Relaxed point defects in TlNa7Cl8 (R-3m)

Each is one defect in a periodic cell, named by the atoms that it adds and removes. Nearby atoms may have rearranged, and its site needn't be the most stable one. Unless it was free, the lattice is the bulk crystal's, which may come from another functional.

Cl in place of one Tl atom (Cl57Na49Tl6, charge -4), relaxed in r2SCAN+rVV10:
112
Lattice="-1.9844 -10.3111 0 -9.9219 -3.437 0 -1.9844 -1.1457 -26.6224" pbc="T T T"
Tl -11.991 -10.957 -26.568
Tl -10.33 -7.825 -26.56
Tl -8.186 -4.429 -26.615
Tl -3.667 -4.386 -26.573
Cl -11.872 -13.671 -24.152
Cl -9.937 -10.303 -24.216
Cl -4.049 -6.946 -24.156
Cl -7.954 -6.804 -24.176
Cl -6.026 -3.44 -24.084
Cl -6.022 -10.278 -24.034
Cl -11.922 -7.03 -23.8
Na -9.926 -12.547 -22.853
Na -3.969 -9.23 -22.872
Na -8.027 -9.097 -22.878
Na -5.963 -5.724 -22.854
Na -9.937 -5.645 -22.906
Na -4.018 -2.288 -22.866
Na -11.955 -9.371 -22.802
Cl -11.91 -11.478 -20.986
Cl -7.969 -11.467 -21.005
Cl -9.882 -8.069 -20.976
Cl -5.96 -8.009 -21.011
Cl -7.962 -4.587 -21.01
Cl -4.022 -4.641 -20.972
Cl -1.986 -1.119 -20.996
Na -5.979 -10.305 -19.68
Na -7.931 -6.871 -19.659
Na -1.991 -3.456 -19.742
Na -5.978 -3.448 -19.662
Na -11.905 -13.771 -19.64
Na -9.922 -10.332 -19.615
Na -3.987 -6.905 -19.617
Cl -9.926 -12.615 -17.906
Cl -11.91 -9.179 -17.918
Cl -7.927 -9.178 -17.906
Cl -3.974 -9.172 -17.911
Cl -9.927 -5.742 -17.923
Cl -5.968 -5.739 -17.9
Cl -3.974 -2.299 -17.939
Na -11.907 -11.463 -16.464
Na -7.927 -11.468 -16.476
Na -9.923 -8.033 -16.488
Na -5.957 -8.03 -16.454
Na -7.953 -4.595 -16.469
Na -3.97 -4.583 -16.495
Na -1.992 -1.162 -16.494
Cl -11.914 -13.756 -14.841
Cl -9.921 -10.32 -14.839
Cl -5.952 -10.325 -14.833
Cl -7.944 -6.883 -14.833
Cl -3.971 -6.878 -14.835
Cl -5.954 -3.445 -14.839
Cl -1.988 -3.444 -14.847
Na -9.927 -12.613 -13.303
Na -7.94 -9.173 -13.294
Na -3.973 -9.173 -13.299
Na -9.932 -5.73 -13.308
Na -5.957 -5.738 -13.296
Na -1.985 -5.73 -13.304
Na -3.966 -2.298 -13.295
Cl -11.909 -11.469 -11.776
Cl -7.938 -11.465 -11.775
Cl -9.927 -8.018 -11.776
Cl -5.958 -8.028 -11.763
Cl -7.946 -4.592 -11.771
Cl -3.964 -4.593 -11.77
Cl -1.984 -1.152 -11.767
Na -9.921 -10.322 -10.16
Na -11.922 -13.763 -10.121
Na -5.947 -10.316 -10.115
Na -7.962 -6.875 -10.121
Na -3.965 -6.893 -10.126
Na -5.948 -3.447 -10.144
Na -1.971 -3.437 -10.112
Cl -9.921 -12.612 -8.715
Cl -7.96 -9.171 -8.708
Cl -3.965 -9.174 -8.674
Cl -1.97 -5.754 -8.711
Cl -9.928 -5.721 -8.66
Cl -5.954 -5.736 -8.71
Cl -3.967 -2.298 -8.705
Na -7.959 -11.481 -6.999
Na -11.878 -11.45 -6.978
Na -5.95 -8.01 -6.968
Na -7.933 -4.561 -6.952
Na -3.974 -4.603 -7.019
Na -9.906 -8.046 -6.898
Na -1.98 -1.159 -6.796
Cl -6.031 -10.291 -5.658
Cl -11.851 -13.685 -5.577
Cl -9.91 -10.365 -5.571
Cl -3.937 -6.876 -5.619
Cl -7.907 -6.846 -5.636
Cl -2.024 -3.529 -5.64
Cl -5.92 -3.442 -5.631
Na -7.854 -9.238 -3.796
Na -5.84 -5.759 -3.849
Na -3.885 -9.076 -3.747
Na -2.017 -5.661 -3.743
Na -9.76 -5.605 -3.676
Na -4.156 -2.427 -3.735
Na -9.989 -12.464 -3.573
Cl -2.088 -1.19 -2.913
Cl -9.838 -8.001 -2.697
Cl -5.94 -8.004 -2.559
Cl -7.683 -4.518 -2.572
Cl -7.906 -11.415 -2.309
Cl -2.046 -7.871 -2.313
Cl -3.981 -4.636 -2.331
Tl -5.024 -10.662 -0.105
Cl -9.989 -4.173 -0.075
Tl -4.288 -7.176 -0.003

Cl in place of one Tl atom (Cl57Na49Tl6, charge +1, atomic moments summing to 0.8 μB), relaxed in r2SCAN+rVV10:
112
Lattice="-1.9844 -10.3111 0 -9.9219 -3.437 0 -1.9844 -1.1457 -26.6224" pbc="T T T"
Tl -11.93 -11.609 -26.615
Tl -6.047 -8.152 -26.555
Cl -2.664 -2.457 -26.583
Tl -7.792 -11.5 -26.453
Cl -11.924 -13.624 -24.679
Cl -10.071 -10.358 -24.682
Cl -3.819 -6.978 -24.552
Cl -11.902 -6.518 -24.515
Cl -6.017 -10.229 -24.391
Cl -7.937 -6.83 -24.381
Cl -5.966 -3.433 -24.393
Na -9.934 -12.568 -22.88
Na -3.988 -9.186 -22.869
Na -11.906 -9.206 -22.847
Na -7.943 -9.1 -22.836
Na -5.961 -5.707 -22.829
Na -9.836 -5.595 -22.836
Na -4.056 -2.184 -22.813
Cl -9.972 -7.966 -21.381
Cl -3.94 -4.548 -21.361
Cl -11.914 -11.457 -21.316
Cl -7.994 -11.385 -21.292
Cl -5.938 -7.975 -21.289
Cl -7.932 -4.516 -21.277
Cl -1.972 -1.127 -21.315
Na -9.945 -10.272 -19.656
Na -5.958 -10.27 -19.658
Na -3.969 -6.851 -19.66
Na -7.946 -6.84 -19.658
Na -5.952 -3.389 -19.659
Na -1.992 -3.414 -19.662
Na -11.915 -13.716 -19.63
Cl -9.926 -12.567 -18.095
Cl -11.914 -9.136 -18.112
Cl -7.95 -9.13 -18.115
Cl -3.973 -9.137 -18.099
Cl -9.929 -5.71 -18.109
Cl -5.949 -5.692 -18.116
Cl -3.968 -2.26 -18.117
Na -11.908 -11.432 -16.469
Na -7.939 -11.43 -16.481
Na -9.927 -7.997 -16.477
Na -5.956 -7.991 -16.49
Na -7.932 -4.564 -16.482
Na -3.971 -4.559 -16.475
Na -1.986 -1.12 -16.476
Cl -11.903 -13.733 -14.904
Cl -9.921 -10.292 -14.902
Cl -5.953 -10.293 -14.909
Cl -7.934 -6.857 -14.906
Cl -3.97 -6.856 -14.903
Cl -5.95 -3.418 -14.903
Cl -1.983 -3.42 -14.904
Na -9.917 -12.592 -13.298
Na -11.899 -9.158 -13.298
Na -7.932 -9.156 -13.305
Na -3.969 -9.159 -13.305
Na -9.915 -5.718 -13.3
Na -5.948 -5.714 -13.294
Na -3.962 -2.284 -13.295
Cl -11.903 -11.456 -11.703
Cl -7.928 -11.455 -11.701
Cl -9.913 -8.016 -11.7
Cl -5.946 -8.021 -11.701
Cl -7.929 -4.58 -11.697
Cl -3.957 -4.58 -11.694
Cl -1.975 -1.143 -11.701
Na -11.895 -13.751 -10.127
Na -9.914 -10.315 -10.139
Na -5.941 -10.32 -10.127
Na -7.924 -6.881 -10.13
Na -3.962 -6.883 -10.125
Na -5.937 -3.443 -10.126
Na -1.97 -3.434 -10.125
Cl -9.909 -12.607 -8.513
Cl -7.92 -9.186 -8.502
Cl -3.953 -9.185 -8.504
Cl -9.908 -5.741 -8.499
Cl -5.939 -5.745 -8.499
Cl -1.969 -5.735 -8.503
Cl -3.947 -2.293 -8.492
Na -11.88 -11.475 -6.964
Na -7.927 -11.462 -6.957
Na -5.923 -8.058 -6.961
Na -9.913 -8.049 -6.962
Na -7.929 -4.594 -6.963
Na -3.946 -4.585 -6.952
Na -1.961 -1.154 -6.943
Cl -5.965 -3.436 -5.353
Cl -11.901 -13.741 -5.291
Cl -9.903 -10.331 -5.267
Cl -7.922 -6.958 -5.338
Cl -3.922 -6.897 -5.335
Cl -1.927 -3.432 -5.253
Cl -5.905 -10.357 -5.218
Na -9.793 -5.759 -3.803
Na -5.958 -5.788 -3.84
Na -4.015 -2.362 -3.8
Na -9.92 -12.628 -3.731
Na -7.924 -9.202 -3.719
Na -3.906 -9.086 -3.738
Na -1.961 -5.759 -3.737
Cl -7.863 -4.614 -2.265
Cl -4.03 -4.638 -2.325
Cl -5.934 -8.076 -2.171
Cl -1.635 -1.037 -2.072
Cl -8.024 -11.422 -1.969
Cl -9.951 -8.168 -1.915
Cl -1.85 -7.985 -1.903
Tl -7.887 -6.765 -0.162
Tl -6.049 -3.571 -0.054
Tl -2.388 -3.748 -0.024

Cl in place of one Tl atom (Cl57Na49Tl6, charge -1, atomic moments summing to 0.8 μB), loosely relaxed in r2SCAN+rVV10:
112
Lattice="-1.9844 -10.3111 0 -9.9219 -3.437 0 -1.9844 -1.1457 -26.6224" pbc="T T T"
Tl -11.936 -11.546 -26.596
Tl -7.673 -11.455 -26.565
Tl -5.886 -8.114 -26.593
Cl -2.402 -2.082 -26.499
Cl -9.9 -10.293 -24.483
Cl -11.881 -13.714 -24.395
Cl -3.942 -6.888 -24.359
Cl -7.927 -6.834 -24.431
Cl -5.929 -3.437 -24.423
Cl -6.001 -10.225 -24.303
Cl -11.873 -6.875 -24.192
Na -9.895 -12.569 -22.926
Na -11.872 -9.246 -22.875
Na -3.957 -9.189 -22.9
Na -7.981 -9.111 -22.894
Na -5.939 -5.726 -22.905
Na -9.859 -5.646 -22.877
Na -3.993 -2.228 -22.883
Cl -11.891 -11.461 -21.224
Cl -7.952 -11.441 -21.228
Cl -9.924 -8.01 -21.234
Cl -5.951 -7.996 -21.23
Cl -7.91 -4.565 -21.233
Cl -3.964 -4.581 -21.246
Cl -1.971 -1.124 -21.216
Na -11.892 -13.744 -19.688
Na -9.918 -10.303 -19.682
Na -5.952 -10.291 -19.706
Na -7.935 -6.869 -19.703
Na -3.968 -6.867 -19.702
Na -5.939 -3.43 -19.698
Na -1.992 -3.431 -19.706
Cl -9.918 -12.603 -18.058
Cl -11.904 -9.164 -18.065
Cl -7.935 -9.165 -18.06
Cl -3.966 -9.163 -18.063
Cl -9.918 -5.729 -18.067
Cl -5.951 -5.726 -18.06
Cl -3.968 -2.289 -18.068
Na -11.912 -11.459 -16.502
Na -7.935 -11.466 -16.502
Na -9.919 -8.015 -16.504
Na -5.951 -8.025 -16.502
Na -7.935 -4.584 -16.503
Na -3.963 -4.584 -16.503
Na -1.984 -1.149 -16.504
Cl -11.907 -13.755 -14.893
Cl -9.922 -10.315 -14.895
Cl -5.953 -10.319 -14.892
Cl -7.938 -6.878 -14.893
Cl -3.971 -6.878 -14.891
Cl -5.952 -3.443 -14.889
Cl -1.984 -3.44 -14.891
Na -9.927 -12.606 -13.3
Na -7.938 -9.173 -13.298
Na -3.972 -9.171 -13.302
Na -9.924 -5.733 -13.305
Na -5.958 -5.735 -13.3
Na -1.984 -5.731 -13.301
Na -3.967 -2.299 -13.295
Cl -11.911 -11.463 -11.717
Cl -7.938 -11.465 -11.715
Cl -9.924 -8.022 -11.716
Cl -5.956 -8.027 -11.715
Cl -7.943 -4.589 -11.714
Cl -3.971 -4.587 -11.713
Cl -1.986 -1.151 -11.714
Na -11.911 -13.754 -10.105
Na -9.925 -10.315 -10.119
Na -5.956 -10.317 -10.109
Na -7.942 -6.88 -10.103
Na -3.975 -6.882 -10.117
Na -5.957 -3.444 -10.107
Na -1.983 -3.44 -10.105
Cl -9.922 -12.602 -8.551
Cl -7.943 -9.172 -8.552
Cl -1.986 -5.738 -8.551
Cl -3.971 -9.171 -8.547
Cl -9.927 -5.734 -8.541
Cl -5.954 -5.735 -8.55
Cl -3.966 -2.292 -8.547
Na -11.896 -11.46 -6.914
Na -7.936 -11.448 -6.914
Na -9.923 -8.031 -6.912
Na -5.952 -8.026 -6.92
Na -7.946 -4.59 -6.913
Na -3.971 -4.584 -6.922
Na -1.985 -1.147 -6.888
Cl -11.899 -13.731 -5.382
Cl -9.916 -10.305 -5.359
Cl -5.966 -10.299 -5.373
Cl -7.933 -6.893 -5.38
Cl -3.961 -6.876 -5.388
Cl -1.983 -3.456 -5.38
Cl -5.959 -3.433 -5.405
Na -4.032 -2.327 -3.753
Na -9.929 -12.577 -3.689
Na -7.921 -9.164 -3.695
Na -3.956 -9.134 -3.694
Na -5.929 -5.759 -3.749
Na -9.886 -5.698 -3.713
Na -1.991 -5.721 -3.7
Cl -2.036 -1.178 -2.367
Cl -7.851 -4.582 -2.311
Cl -7.913 -11.432 -2.169
Cl -9.913 -8.003 -2.214
Cl -5.961 -8.005 -2.163
Cl -1.986 -8.001 -2.206
Cl -4.009 -4.602 -2.224
Tl -8.027 -6.7 -0.074
Tl -2.07 -3.54 -0.053
Tl -6.097 -3.436 -0.025

Cl in place of one Tl atom (Cl57Na49Tl6, charge -3, atomic moments summing to 0.4 μB), relaxed in r2SCAN+rVV10:
112
Lattice="-1.9844 -10.3111 0 -9.9219 -3.437 0 -1.9844 -1.1457 -26.6224" pbc="T T T"
Tl -11.94 -11.171 -26.575
Tl -6.055 -8.21 -26.614
Tl -10.31 -7.675 -26.557
Tl -8.101 -4.463 -26.618
Tl -3.719 -4.383 -26.574
Cl -11.867 -13.639 -24.269
Cl -9.932 -10.319 -24.328
Cl -4.053 -6.94 -24.261
Cl -7.963 -6.804 -24.298
Cl -5.989 -3.459 -24.208
Cl -6.038 -10.256 -24.116
Cl -11.923 -7.057 -23.873
Na -9.897 -12.565 -22.885
Na -3.976 -9.218 -22.889
Na -8.046 -9.097 -22.906
Na -5.971 -5.734 -22.868
Na -9.949 -5.632 -22.937
Na -4.008 -2.281 -22.88
Na -11.944 -9.38 -22.822
Cl -11.916 -11.492 -21.066
Cl -7.971 -11.474 -21.084
Cl -9.89 -8.069 -21.053
Cl -5.975 -8.01 -21.097
Cl -7.966 -4.594 -21.101
Cl -4.031 -4.641 -21.053
Cl -1.991 -1.129 -21.08
Na -11.913 -13.779 -19.657
Na -5.979 -10.307 -19.698
Na -7.941 -6.874 -19.662
Na -3.998 -6.907 -19.652
Na -5.984 -3.456 -19.665
Na -1.998 -3.467 -19.746
Na -9.923 -10.333 -19.637
Cl -9.936 -12.622 -17.957
Cl -11.916 -9.181 -17.97
Cl -7.932 -9.18 -17.954
Cl -3.98 -9.179 -17.963
Cl -9.933 -5.745 -17.969
Cl -3.976 -2.304 -17.988
Cl -5.973 -5.742 -17.947
Na -11.913 -11.466 -16.48
Na -7.936 -11.473 -16.493
Na -9.928 -8.035 -16.491
Na -5.956 -8.033 -16.466
Na -7.954 -4.596 -16.473
Na -3.97 -4.587 -16.497
Na -1.997 -1.163 -16.496
Cl -11.917 -13.758 -14.86
Cl -9.924 -10.322 -14.859
Cl -5.957 -10.327 -14.854
Cl -7.947 -6.887 -14.852
Cl -3.972 -6.881 -14.855
Cl -5.957 -3.447 -14.858
Cl -1.99 -3.445 -14.863
Na -9.928 -12.612 -13.304
Na -7.941 -9.176 -13.296
Na -3.974 -9.174 -13.3
Na -9.933 -5.732 -13.306
Na -5.958 -5.739 -13.298
Na -1.986 -5.732 -13.304
Na -3.969 -2.302 -13.298
Cl -11.909 -11.467 -11.755
Cl -7.938 -11.466 -11.756
Cl -9.927 -8.021 -11.757
Cl -7.943 -4.591 -11.751
Cl -5.958 -8.029 -11.747
Cl -3.966 -4.593 -11.75
Cl -1.984 -1.152 -11.75
Na -11.909 -13.756 -10.115
Na -9.917 -10.321 -10.142
Na -5.946 -10.318 -10.117
Na -7.958 -6.874 -10.121
Na -3.966 -6.89 -10.123
Na -5.946 -3.439 -10.129
Na -1.972 -3.436 -10.113
Cl -9.917 -12.608 -8.655
Cl -7.951 -9.17 -8.659
Cl -5.956 -5.736 -8.658
Cl -1.973 -5.747 -8.66
Cl -3.964 -2.294 -8.65
Cl -3.963 -9.173 -8.628
Cl -9.924 -5.725 -8.617
Na -7.956 -11.47 -6.961
Na -11.874 -11.438 -6.954
Na -5.95 -8.017 -6.963
Na -3.972 -4.599 -6.992
Na -9.905 -8.04 -6.904
Na -7.934 -4.58 -6.928
Na -1.989 -1.154 -6.821
Cl -6.021 -10.284 -5.566
Cl -2.011 -3.514 -5.565
Cl -11.858 -13.693 -5.513
Cl -9.909 -10.336 -5.487
Cl -7.903 -6.867 -5.536
Cl -3.946 -6.876 -5.532
Cl -5.934 -3.445 -5.549
Na -5.838 -5.791 -3.781
Na -7.856 -9.188 -3.744
Na -3.902 -9.098 -3.733
Na -9.779 -5.623 -3.688
Na -1.988 -5.64 -3.719
Na -4.17 -2.411 -3.726
Na -9.976 -12.504 -3.607
Cl -2.103 -1.218 -2.814
Cl -9.84 -7.981 -2.52
Cl -7.694 -4.546 -2.484
Cl -5.918 -8.027 -2.365
Cl -2.019 -7.875 -2.273
Cl -7.939 -11.4 -2.229
Cl -3.97 -4.628 -2.232
Tl -5.103 -10.562 -0.109
Cl -0.176 -0.687 -0.059

Na in place of one Cl atom (Cl55Na50Tl7, charge +2), relaxed in r2SCAN+rVV10:
112
Lattice="-1.9844 -10.3111 0 -9.9219 -3.437 0 -1.9844 -1.1457 -26.6224" pbc="T T T"
Tl -9.894 -7.991 -26.541
Tl -5.993 -7.972 -26.536
Tl -7.949 -4.631 -26.542
Tl -7.845 -11.511 -26.422
Tl -3.966 -4.47 -26.397
Tl -2.082 -1.197 -26.409
Cl -12.052 -13.791 -24.56
Cl -9.8 -10.412 -24.566
Cl -3.94 -6.711 -24.538
Cl -5.946 -10.291 -24.404
Cl -11.903 -6.873 -24.384
Cl -7.942 -6.873 -24.387
Cl -5.968 -3.431 -24.398
Na -9.932 -12.609 -22.783
Na -11.889 -9.16 -22.782
Na -7.935 -9.152 -22.765
Na -3.975 -9.15 -22.787
Na -9.918 -5.727 -22.761
Na -5.959 -5.722 -22.759
Na -3.971 -2.285 -22.714
Cl -11.905 -11.455 -21.338
Cl -7.954 -11.449 -21.284
Cl -9.923 -8.032 -21.287
Cl -5.938 -8.012 -21.289
Cl -7.951 -4.568 -21.288
Cl -3.964 -4.591 -21.278
Cl -1.976 -1.129 -21.283
Na -11.907 -13.746 -19.617
Na -9.925 -10.314 -19.617
Na -5.959 -10.308 -19.618
Na -7.938 -6.87 -19.618
Na -3.966 -6.874 -19.62
Na -5.958 -3.434 -19.612
Na -1.979 -3.437 -19.616
Cl -9.927 -12.6 -18.091
Cl -11.905 -9.17 -18.092
Cl -7.936 -9.162 -18.091
Cl -3.966 -9.162 -18.093
Cl -9.921 -5.728 -18.093
Cl -5.954 -5.727 -18.092
Cl -3.97 -2.291 -18.094
Na -11.904 -11.456 -16.47
Na -7.94 -11.455 -16.482
Na -9.92 -8.02 -16.484
Na -5.949 -8.013 -16.474
Na -7.936 -4.585 -16.482
Na -3.969 -4.583 -16.484
Na -1.985 -1.148 -16.489
Cl -11.907 -13.753 -14.903
Cl -9.92 -10.312 -14.9
Cl -5.952 -10.313 -14.907
Cl -7.935 -6.874 -14.898
Cl -3.967 -6.872 -14.896
Cl -5.953 -3.436 -14.901
Cl -1.983 -3.436 -14.905
Na -9.922 -12.607 -13.338
Na -11.901 -9.161 -13.339
Na -7.936 -9.17 -13.34
Na -3.97 -9.177 -13.341
Na -9.919 -5.73 -13.338
Na -5.948 -5.723 -13.333
Na -3.966 -2.287 -13.34
Cl -11.899 -11.464 -11.711
Cl -7.935 -11.452 -11.709
Cl -9.925 -8.024 -11.707
Cl -5.941 -8.035 -11.708
Cl -7.951 -4.587 -11.706
Cl -3.96 -4.566 -11.707
Cl -1.982 -1.149 -11.694
Na -11.908 -13.753 -10.181
Na -9.921 -10.314 -10.185
Na -5.943 -10.319 -10.179
Na -7.947 -6.897 -10.214
Na -3.942 -6.871 -10.218
Na -5.966 -3.421 -10.216
Na -1.983 -3.43 -10.18
Cl -5.946 -5.731 -8.612
Cl -9.967 -12.617 -8.51
Cl -7.901 -9.206 -8.51
Cl -3.911 -9.188 -8.469
Cl -9.962 -5.772 -8.465
Cl -1.969 -5.688 -8.514
Cl -3.983 -2.237 -8.46
Na -5.868 -7.998 -7.124
Na -7.951 -4.669 -7.12
Na -4.018 -4.531 -7.114
Na -8.018 -11.47 -6.996
Na -11.878 -11.39 -7.004
Na -9.873 -8.09 -7.005
Na -1.983 -1.144 -6.972
Cl -7.712 -7.078 -5.434
Cl -3.917 -6.613 -5.43
Cl -6.223 -3.536 -5.431
Cl -9.92 -10.318 -5.259
Cl -1.949 -3.276 -5.06
Cl -12.076 -13.82 -5.035
Cl -5.804 -10.443 -5.002
Na -4.017 -8.618 -3.892
Na -9.407 -5.983 -3.924
Na -4.453 -2.594 -3.903
Na -9.993 -12.587 -3.656
Na -5.949 -5.727 -3.706
Na -1.941 -5.693 -3.663
Na -7.926 -9.225 -3.643
Na -1.957 -1.196 -3.314
Cl -7.891 -11.51 -2.102
Cl -2.076 -8.059 -2.111
Cl -5.943 -8.038 -2.111
Cl -9.924 -7.914 -2.128
Cl -7.986 -4.586 -2.137
Cl -3.94 -4.529 -2.137
Tl -9.938 -10.296 -0.039

Na in place of one Cl atom (Cl55Na50Tl7, charge +4), loosely relaxed in r2SCAN+rVV10:
112
Lattice="-1.9844 -10.3111 0 -9.9219 -3.437 0 -1.9844 -1.1457 -26.6224" pbc="T T T"
Tl -9.925 -8.176 -26.588
Tl -7.725 -11.693 -26.546
Tl -4.161 -4.56 -26.452
Tl -7.903 -4.558 -26.431
Tl -4.126 -11.448 -26.275
Cl -9.956 -10.394 -25.169
Cl -8.149 -7.259 -24.936
Cl -11.588 -7.189 -24.865
Cl -4.004 -6.7 -24.563
Cl -12.047 -13.872 -24.453
Cl -6.108 -10.397 -24.345
Cl -6.001 -3.37 -24.329
Na -11.999 -9.188 -22.709
Na -7.961 -9.19 -22.667
Na -4.051 -9.172 -22.704
Na -9.978 -5.728 -22.655
Na -9.997 -12.682 -22.65
Na -5.9 -5.671 -22.649
Na -4.136 -2.226 -22.546
Cl -11.963 -11.462 -21.358
Cl -9.981 -8.047 -21.394
Cl -6.008 -7.98 -21.338
Cl -7.97 -4.646 -21.309
Cl -3.959 -4.539 -21.272
Cl -2.044 -1.154 -21.307
Cl -8.097 -11.424 -21.242
Na -11.946 -13.726 -19.547
Na -9.986 -10.281 -19.536
Na -6.005 -10.272 -19.54
Na -7.97 -6.868 -19.546
Na -4.003 -6.85 -19.55
Na -6.001 -3.416 -19.511
Na -2.014 -3.407 -19.539
Cl -9.974 -12.572 -18.099
Cl -11.946 -9.129 -18.1
Cl -7.983 -9.132 -18.099
Cl -4.005 -9.131 -18.116
Cl -9.948 -5.702 -18.112
Cl -5.984 -5.705 -18.101
Cl -4.006 -2.252 -18.103
Na -2.014 -1.096 -16.459
Na -11.939 -11.406 -16.449
Na -7.967 -11.416 -16.45
Na -9.945 -7.971 -16.447
Na -5.973 -7.973 -16.449
Na -7.97 -4.537 -16.449
Na -3.998 -4.541 -16.446
Cl -11.937 -13.689 -14.916
Cl -9.946 -10.263 -14.911
Cl -5.966 -10.25 -14.913
Cl -7.949 -6.819 -14.909
Cl -3.991 -6.823 -14.893
Cl -5.979 -3.389 -14.915
Cl -2.001 -3.378 -14.92
Na -9.951 -12.552 -13.367
Na -7.941 -9.1 -13.375
Na -9.939 -5.655 -13.382
Na -5.972 -5.669 -13.351
Na -1.991 -5.67 -13.373
Na -3.975 -2.222 -13.39
Na -3.977 -9.105 -13.346
Cl -7.936 -11.39 -11.767
Cl -9.922 -7.954 -11.762
Cl -3.955 -4.471 -11.755
Cl -11.917 -11.408 -11.664
Cl -5.923 -7.977 -11.665
Cl -7.961 -4.519 -11.732
Cl -1.965 -1.046 -11.689
Na -5.969 -10.302 -10.266
Na -9.888 -10.234 -10.3
Na -7.964 -6.824 -10.298
Na -3.934 -6.721 -10.308
Na -5.958 -3.343 -10.322
Na -1.952 -3.331 -10.289
Na -11.878 -13.707 -10.185
Cl -5.949 -5.629 -8.68
Cl -1.931 -5.496 -8.58
Cl -9.856 -12.542 -8.539
Cl -7.898 -9.2 -8.535
Cl -9.862 -5.751 -8.475
Cl -3.913 -2.165 -8.465
Cl -3.792 -9.191 -8.02
Na -5.963 -7.862 -7.346
Na -11.63 -11.117 -7.246
Na -7.874 -4.55 -7.159
Na -4.056 -4.473 -7.24
Na -9.785 -8.033 -7.062
Na -7.916 -11.454 -7.024
Na -1.886 -1.386 -6.923
Cl -3.814 -6.421 -5.476
Cl -7.577 -7.196 -5.311
Cl -6.068 -3.495 -5.325
Cl -9.901 -10.251 -5.213
Na -3.65 -8.903 -5.235
Cl -9.692 -3.861 -5.153
Cl -5.666 -10.509 -4.766
Cl -1.82 -3.218 -4.544
Na -9.955 -12.577 -3.813
Na -9.304 -6.165 -3.793
Na -5.808 -5.808 -3.819
Na -7.835 -9.362 -3.692
Na -2 -5.799 -3.651
Na -4.281 -2.623 -3.694
Na -1.576 -0.667 -3.17
Cl -2.472 -8.519 -2.551
Cl -8.035 -11.558 -2.044
Cl -4.03 -4.773 -1.991
Cl -9.745 -8.023 -1.674
Cl -6.251 -7.948 -1.701
Cl -8.08 -4.94 -1.639
Tl -10.233 -10.643 -0.093
Tl -3.779 -7.083 -0.009

Na in place of one Cl atom (Cl55Na50Tl7, charge +1, atomic moments summing to 0.3 μB), relaxed in r2SCAN+rVV10:
112
Lattice="-1.9844 -10.3111 0 -9.9219 -3.437 0 -1.9844 -1.1457 -26.6224" pbc="T T T"
Tl -7.854 -11.53 -26.593
Tl -2.104 -1.244 -26.563
Tl -11.872 -11.411 -26.465
Tl -9.858 -8.068 -26.466
Tl -5.937 -7.943 -26.485
Tl -8.025 -4.606 -26.493
Tl -3.978 -4.449 -26.55
Cl -5.96 -10.308 -24.473
Cl -5.964 -3.438 -24.454
Cl -11.921 -13.721 -24.424
Cl -9.931 -10.293 -24.369
Cl -11.915 -6.881 -24.436
Cl -7.937 -6.865 -24.383
Cl -3.961 -6.869 -24.402
Na -9.933 -12.596 -22.819
Na -11.91 -9.165 -22.801
Na -7.937 -9.164 -22.808
Na -3.967 -9.157 -22.823
Na -9.932 -5.715 -22.822
Na -5.95 -5.725 -22.818
Na -3.981 -2.289 -22.828
Cl -7.934 -11.459 -21.263
Cl -5.95 -8.02 -21.255
Cl -7.938 -4.576 -21.263
Cl -3.973 -4.571 -21.259
Cl -1.995 -1.14 -21.271
Cl -11.911 -11.456 -21.245
Cl -9.926 -8.005 -21.25
Na -11.909 -13.745 -19.651
Na -9.916 -10.307 -19.654
Na -5.959 -3.436 -19.653
Na -1.986 -3.428 -19.65
Na -5.954 -10.309 -19.648
Na -7.936 -6.866 -19.646
Na -3.968 -6.866 -19.647
Cl -9.921 -12.6 -18.068
Cl -11.905 -9.161 -18.068
Cl -7.937 -9.164 -18.068
Cl -3.969 -9.165 -18.067
Cl -9.923 -5.722 -18.069
Cl -5.952 -5.726 -18.069
Cl -3.971 -2.291 -18.069
Na -11.908 -11.456 -16.503
Na -7.94 -11.461 -16.499
Na -9.919 -8.013 -16.503
Na -5.951 -8.019 -16.502
Na -7.937 -4.58 -16.503
Na -3.967 -4.584 -16.501
Na -1.985 -1.148 -16.502
Cl -11.906 -13.75 -14.896
Cl -9.923 -10.311 -14.895
Cl -5.951 -10.313 -14.898
Cl -7.934 -6.873 -14.895
Cl -3.967 -6.874 -14.892
Cl -5.953 -3.438 -14.894
Cl -1.982 -3.436 -14.894
Na -9.921 -12.608 -13.335
Na -11.904 -9.161 -13.334
Na -7.935 -9.168 -13.34
Na -3.969 -9.171 -13.339
Na -9.915 -5.731 -13.335
Na -5.949 -5.724 -13.33
Na -3.968 -2.29 -13.34
Cl -11.905 -11.46 -11.714
Cl -7.935 -11.458 -11.712
Cl -9.92 -8.023 -11.712
Cl -5.942 -8.032 -11.711
Cl -7.945 -4.59 -11.707
Cl -3.963 -4.571 -11.71
Cl -1.982 -1.148 -11.708
Na -11.906 -13.758 -10.174
Na -9.923 -10.316 -10.171
Na -5.945 -10.318 -10.172
Na -7.944 -6.901 -10.176
Na -3.946 -6.874 -10.172
Na -5.96 -3.424 -10.173
Na -1.985 -3.433 -10.175
Cl -5.948 -5.733 -8.605
Cl -9.962 -12.617 -8.521
Cl -7.905 -9.202 -8.522
Cl -3.917 -9.198 -8.492
Cl -9.963 -5.764 -8.491
Cl -1.969 -5.692 -8.521
Cl -3.972 -2.243 -8.488
Na -5.858 -8.015 -7.073
Na -7.967 -4.666 -7.072
Na -4.01 -4.521 -7.066
Na -7.994 -11.459 -6.962
Na -11.881 -11.419 -6.964
Na -9.894 -8.073 -6.96
Na -1.982 -1.154 -6.927
Cl -7.75 -7.044 -5.47
Cl -3.918 -6.653 -5.454
Cl -6.171 -3.52 -5.466
Cl -9.926 -10.316 -5.297
Cl -12.075 -13.825 -5.058
Cl -1.962 -3.267 -5.067
Cl -5.798 -10.424 -5.046
Na -9.445 -5.992 -3.898
Na -4.437 -2.556 -3.871
Na -3.975 -8.634 -3.844
Na -9.996 -12.601 -3.656
Na -5.949 -5.728 -3.714
Na -7.916 -9.23 -3.64
Na -1.94 -5.681 -3.638
Na -1.967 -1.172 -3.125
Cl -7.951 -11.526 -2.179
Cl -9.882 -7.955 -2.167
Cl -5.929 -8.01 -2.189
Cl -7.956 -4.616 -2.212
Cl -3.98 -4.544 -2.195
Cl -2.027 -8.009 -2.14
